Relaxed surfaces of Lu3Al5O12 (Ia-3d)

Miller indices refer to the conventional cell with roughly a = 11.9 Å. A slab's termination, or an adsorbate's site, needn't be the most stable one. Unless it was free, the lattice is the bulk crystal's, which may come from another functional.

A (100) slab (40 Al, 24 Lu and 96 O atoms), relaxed in r2SCAN with the first 76 atoms held:
160
Lattice="11.8976 0 0 0 11.8976 0 0 0 29.4044" pbc="T T F"
O 8.303 2.621 12.019
O 3.595 3.328 12.019
O 9.543 8.569 12.019
O 2.354 9.277 12.019
O 10.119 0.354 12.595
O 1.778 5.595 12.595
O 7.727 6.303 12.595
O 4.171 11.544 12.595
O 0.62 1.778 12.861
O 11.277 4.171 12.861
O 5.328 7.727 12.861
O 6.569 10.119 12.861
Al 0 0 13.215
Al 5.949 0 13.215
Lu 2.974 1.487 13.215
Al 8.923 1.487 13.215
Al 2.974 4.462 13.215
Lu 8.923 4.462 13.215
Al 0 5.949 13.215
Al 5.949 5.949 13.215
Lu 2.974 7.436 13.215
Al 8.923 7.436 13.215
Al 2.974 10.41 13.215
Lu 8.923 10.41 13.215
O 5.328 1.778 13.569
O 6.569 4.171 13.569
O 0.62 7.727 13.569
O 11.277 10.119 13.569
O 7.727 0.354 13.835
O 4.171 5.595 13.835
O 10.119 6.303 13.835
O 1.778 11.544 13.835
O 9.543 2.621 14.411
O 2.354 3.328 14.411
O 8.303 8.569 14.411
O 3.595 9.277 14.411
Lu 0 2.974 14.702
Al 5.949 2.974 14.702
Al 0 8.923 14.702
Lu 5.949 8.923 14.702
O 11.544 0.62 14.993
O 0.354 5.328 14.993
O 6.303 6.569 14.993
O 5.595 11.277 14.993
O 3.328 1.196 15.569
O 8.569 4.753 15.569
O 2.621 7.145 15.569
O 9.277 10.701 15.569
O 7.145 2.354 15.836
O 4.753 3.595 15.836
O 10.701 8.303 15.836
O 1.196 9.543 15.836
Lu 1.487 0 16.189
Al 4.462 0 16.189
Lu 7.436 0 16.189
Al 10.41 0 16.189
Al 2.974 2.974 16.189
Al 8.923 2.974 16.189
Al 1.487 5.949 16.189
Lu 4.462 5.949 16.189
Al 7.436 5.949 16.189
Lu 10.41 5.949 16.189
Al 2.974 8.923 16.189
Al 8.923 8.923 16.189
O 1.196 2.354 16.543
O 10.701 3.595 16.543
O 4.753 8.303 16.543
O 7.145 9.543 16.543
O 9.277 1.196 16.81
O 2.621 4.753 16.81
O 8.569 7.145 16.81
O 3.328 10.701 16.81
O 5.595 0.62 17.386
O 6.303 5.328 17.386
O 0.354 6.569 17.386
O 11.544 11.277 17.386
O 11.102 7.69 7.578
O 0.796 10.156 7.578
Al 0 8.923 8.443
Al 10.478 6.585 8.679
Al 1.419 11.262 8.679
Lu 5.949 8.923 8.909
O 0.477 0.678 9.087
O 11.42 5.271 9.087
O 5.624 6.803 9.104
O 6.274 11.043 9.104
O 8.525 1.19 9.544
O 3.373 4.759 9.544
O 9.037 7.247 9.451
O 2.861 10.6 9.451
O 1.21 8.347 9.703
O 10.688 9.499 9.703
O 4.017 1.848 10.066
O 7.881 4.101 10.066
Al 4.405 6.002 10.14
Al 7.492 11.845 10.14
Lu 10.74 0.143 10.268
Al 8.914 2.7 10.305
Al 2.984 3.249 10.305
Lu 1.157 5.806 10.268
Lu 7.375 6.103 10.271
Al 2.808 8.915 10.336
Al 9.089 8.932 10.336
Lu 4.523 11.743 10.271
O 7.19 8.499 10.545
O 4.708 9.347 10.545
O 10.59 2.403 10.661
O 1.308 3.546 10.661
O 3.256 7.172 10.763
O 8.642 10.674 10.763
O 6.344 0.627 11.386
O 5.554 5.321 11.386
O 11.606 6.675 11.51
O 0.292 11.171 11.51
Al 0 2.974 11.628
Lu 5.949 2.974 11.651
Lu 0 8.923 11.66
Al 5.949 8.923 11.75
Al 0 2.974 17.708
Lu 5.949 2.974 17.715
Lu 0 8.923 17.836
Al 5.949 8.923 17.762
O 2.323 8.454 17.987
O 9.575 9.393 17.987
O 3.727 2.669 18.218
O 8.17 3.28 18.218
O 4.281 6.307 18.716
O 6.629 7.683 18.737
O 5.269 10.163 18.737
O 7.617 11.54 18.716
O 11.734 1.655 18.892
O 0.164 4.294 18.892
Al 6.152 6.012 19.026
Al 5.746 11.835 19.026
Al 0.303 6.057 19.072
Al 11.595 11.789 19.072
Al 3.011 7.41 19.314
Lu 8.81 7.641 19.306
Lu 3.087 10.205 19.306
Al 8.886 10.436 19.314
O 10.972 7.231 19.387
O 0.926 10.615 19.387
Lu 8.564 1.513 19.46
Lu 3.333 4.436 19.46
O 6.292 1.608 19.582
O 5.606 4.34 19.582
O 4.033 0.201 19.794
O 7.865 5.748 19.794
O 1.888 6.101 19.796
O 10.01 11.745 19.796
Al 3.475 1.807 19.912
Al 8.423 4.142 19.912
O 1.992 2.666 20.253
O 9.906 3.283 20.253
O 3.366 8.586 20.475
O 8.532 9.261 20.475
Lu 0 2.974 20.554
Al 5.949 2.974 20.695
O 4.3 2.815 21.104
O 7.597 3.133 21.104
